Relaxed structures: I41/amd Sn(110) on Fm-3m SrO(100)

10 cells of Sn(110) on 10 of SrO(100), with [1-10] along [01-3]; the film is strained by +2.2% and −1.4% in the plane and +0.0% along its normal. The learned potential PET-MAD placed the film on the substrate, for up to three pairs of terminations. DFT then relaxed up to 6 Å on each side of the interface, with the rest of the substrate held and the rest of the film rigid, and the same atoms of each slab alone.

The interface (O70Sn60Sr70), relaxed in r2SCAN+rVV10:
200
Lattice="3.6408 7.2816 0 -14.5632 7.2816 0 0 0 43.2" pbc="T T F"
Sr 0 0 7.099
Sr -7.282 3.641 7.099
Sr -3.641 3.641 7.099
Sr 0 3.641 7.099
Sr -10.923 7.282 7.099
Sr -7.282 7.282 7.099
Sr -3.641 7.282 7.099
Sr 0 7.282 7.099
Sr -10.923 10.922 7.099
Sr -7.282 10.922 7.099
O -1.821 1.816 7.17
O -9.103 5.457 7.17
O -5.462 5.457 7.17
O -1.822 5.457 7.17
O 1.819 5.457 7.17
O -12.744 9.098 7.17
O -9.103 9.098 7.17
O -5.462 9.098 7.17
O -1.822 9.098 7.17
O -9.103 12.738 7.17
O -0.001 0.001 9.65
Sr -1.82 1.822 9.649
O -7.283 3.642 9.65
O -3.642 3.642 9.65
O -0.001 3.642 9.65
Sr -9.102 5.463 9.649
Sr -5.461 5.463 9.649
Sr -1.82 5.463 9.649
Sr 1.821 5.463 9.649
O -10.924 7.283 9.65
O -7.283 7.283 9.65
O -3.642 7.283 9.65
O -0.001 7.283 9.65
Sr -12.742 9.104 9.649
Sr -9.102 9.104 9.649
Sr -5.461 9.104 9.649
Sr -1.82 9.104 9.649
O -10.924 10.924 9.65
O -7.283 10.924 9.65
Sr -9.102 12.744 9.649
Sr 0 0 12.23
O -1.82 1.82 12.23
Sr -7.282 3.641 12.23
Sr -3.641 3.641 12.23
Sr 0 3.641 12.23
O -9.102 5.461 12.23
O -5.461 5.461 12.23
O -1.82 5.461 12.23
O 1.82 5.461 12.23
Sr -10.922 7.282 12.23
Sr -7.282 7.282 12.23
Sr -3.641 7.282 12.23
Sr 0 7.282 12.23
O -12.743 9.102 12.23
O -9.102 9.102 12.23
O -5.461 9.102 12.23
O -1.82 9.102 12.23
Sr -10.922 10.922 12.23
Sr -7.282 10.922 12.23
O -9.102 12.743 12.23
O 0 0 14.805
Sr -1.82 1.82 14.805
O -7.282 3.641 14.805
O -3.641 3.641 14.805
O 0 3.641 14.805
Sr -9.102 5.461 14.805
Sr -5.461 5.461 14.805
Sr -1.82 5.461 14.805
Sr 1.82 5.461 14.805
O -10.922 7.282 14.805
O -7.282 7.282 14.805
O -3.641 7.282 14.805
O 0 7.282 14.805
Sr -12.743 9.102 14.805
Sr -9.102 9.102 14.805
Sr -5.461 9.102 14.805
Sr -1.82 9.102 14.805
O -10.922 10.922 14.805
O -7.282 10.922 14.805
Sr -9.102 12.743 14.805
Sr 0 0 17.379
O -1.82 1.82 17.379
Sr -7.282 3.641 17.379
Sr -3.641 3.641 17.379
Sr 0 3.641 17.379
O -9.102 5.461 17.379
O -5.461 5.461 17.379
O -1.82 5.461 17.379
O 1.82 5.461 17.379
Sr -10.922 7.282 17.379
Sr -7.282 7.282 17.379
Sr -3.641 7.282 17.379
Sr 0 7.282 17.379
O -12.743 9.102 17.379
O -9.102 9.102 17.379
O -5.461 9.102 17.379
O -1.82 9.102 17.379
Sr -10.922 10.922 17.379
Sr -7.282 10.922 17.379
O -9.102 12.743 17.379
Sr -1.828 1.828 19.944
Sr -5.417 5.43 19.924
Sr -1.804 5.453 19.943
Sr 1.797 5.483 19.941
O -3.648 7.285 19.949
Sr -12.773 9.131 19.938
Sr -5.43 9.099 19.932
Sr -1.782 9.076 19.933
Sr -9.128 12.745 19.948
O -3.643 3.637 19.95
O 0.015 3.643 19.95
O -7.314 3.67 19.971
Sr -9.093 5.46 19.96
O -14.547 7.278 19.956
O -10.871 7.28 20.028
O -7.33 7.284 20.008
O 0.008 7.28 19.953
Sr -9.109 9.106 19.966
O -10.884 10.895 19.997
O -7.281 10.924 20.038
O -1.809 1.831 22.375
O -5.451 5.439 22.354
O -1.812 5.456 22.371
O 1.829 5.477 22.382
O -12.741 9.114 22.381
O -5.466 9.13 22.368
O -1.809 9.074 22.364
O -9.091 12.721 22.395
Sr -0.062 0.04 22.528
Sr -7.062 7.248 22.489
Sr -3.57 7.247 22.518
Sr -11.12 7.311 22.523
Sr -3.531 10.813 22.502
Sr -3.609 3.636 22.565
Sr -0.02 3.648 22.552
Sr 0.008 7.282 22.587
Sr -7.267 10.914 22.562
Sr -11.019 11.033 22.556
O -9.108 5.484 22.782
O -9.085 9.083 22.791
Sn -9.104 5.714 24.899
Sn -9.079 8.866 24.909
Sn -1.053 0.561 25.906
Sn -3.83 2.063 25.942
Sn -6.797 3.745 25.905
Sn -0.557 5.001 25.884
Sn -6.305 7.909 25.922
Sn -8.454 13.094 25.875
Sn -3.397 6.409 25.956
Sn -11.916 10.34 26
Sn -11.019 12.695 27.617
Sn 0.183 2.569 27.704
Sn -2.637 3.998 27.83
Sn -11.278 8.038 27.774
Sn -2.24 8.339 27.848
Sn -5.066 9.855 27.781
Sn -5.502 5.465 27.855
Sn 0.569 6.883 27.858
Sn -8.361 6.997 27.958
Sn -7.833 11.195 28
Sn -13.922 7.531 29.843
Sn -10.678 10.474 29.832
Sn 1 4.568 29.933
Sn -8.168 4.671 29.901
Sn -4.922 7.626 29.928
Sn -2.29 1.636 29.991
Sn -5.251 3.136 29.985
Sn -11.08 6.03 30.029
Sn -1.988 6.069 29.984
Sn -7.808 8.978 30.008
Sn -0.963 3.438 31.978
Sn -3.876 4.894 31.978
Sn -6.789 6.351 31.978
Sn 2.313 6.351 31.978
Sn -9.701 7.807 31.978
Sn -0.599 7.807 31.978
Sn -12.614 9.264 31.978
Sn -3.512 9.264 31.978
Sn -6.424 10.72 31.978
Sn -9.337 12.176 31.978
Sn -1.146 1.255 34.101
Sn -4.059 2.711 34.101
Sn -6.971 4.167 34.101
Sn -9.884 5.624 34.101
Sn -0.782 5.624 34.101
Sn -12.796 7.08 34.101
Sn -3.695 7.08 34.101
Sn -6.607 8.536 34.101
Sn -9.52 9.993 34.101
Sn -12.432 11.449 34.101
Sn 0.493 2.709 36.102
Sn -2.42 4.165 36.102
Sn -5.332 5.622 36.102
Sn -8.245 7.078 36.102
Sn 0.857 7.078 36.102
Sn -11.158 8.534 36.102
Sn -2.056 8.534 36.102
Sn -4.968 9.991 36.102
Sn -7.881 11.447 36.102
Sn -10.793 12.903 36.102

The strained slab of I41/amd Sn(110) alone (Sn60), relaxed in r2SCAN+rVV10:
60
Lattice="3.6408 7.2816 0 -14.5632 7.2816 0 0 0 24" pbc="T T F"
Sn -1.603 2.008 6.87
Sn -4.516 3.464 6.87
Sn -7.429 4.92 6.87
Sn 1.674 4.919 6.869
Sn -10.341 6.376 6.87
Sn -1.239 6.375 6.87
Sn -13.254 7.833 6.871
Sn -4.151 7.832 6.869
Sn -7.064 9.288 6.87
Sn -9.976 10.744 6.869
Sn 0.614 2.913 8.782
Sn -2.299 4.369 8.781
Sn -5.211 5.825 8.781
Sn -8.124 7.281 8.781
Sn 0.98 7.281 8.78
Sn -11.036 8.738 8.781
Sn -1.933 8.737 8.781
Sn -4.845 10.193 8.78
Sn -7.758 11.65 8.78
Sn -10.671 13.105 8.78
Sn -0.07 0.926 10.993
Sn -2.982 2.382 10.993
Sn -5.895 3.839 10.993
Sn -8.808 5.295 10.993
Sn 0.294 5.296 10.993
Sn -11.72 6.752 10.993
Sn -2.619 6.752 10.993
Sn -5.531 8.208 10.993
Sn -8.444 9.665 10.993
Sn -11.356 11.121 10.993
Sn -0.97 3.435 12.993
Sn -3.883 4.891 12.993
Sn -6.795 6.347 12.993
Sn 2.307 6.347 12.993
Sn -9.708 7.804 12.993
Sn -0.606 7.804 12.993
Sn -12.62 9.26 12.993
Sn -3.518 9.26 12.993
Sn -6.431 10.716 12.993
Sn -9.344 12.173 12.993
Sn -1.153 1.251 15.116
Sn -4.065 2.707 15.116
Sn -6.978 4.164 15.116
Sn -9.89 5.62 15.116
Sn -0.788 5.62 15.116
Sn -12.803 7.076 15.116
Sn -3.701 7.076 15.116
Sn -6.614 8.533 15.116
Sn -9.526 9.989 15.116
Sn -12.439 11.445 15.116
Sn 0.486 2.706 17.117
Sn -2.426 4.162 17.117
Sn -5.339 5.618 17.117
Sn -8.251 7.075 17.117
Sn 0.851 7.074 17.117
Sn -11.164 8.531 17.117
Sn -2.062 8.531 17.117
Sn -4.975 9.987 17.117
Sn -7.887 11.444 17.117
Sn -10.8 12.9 17.117
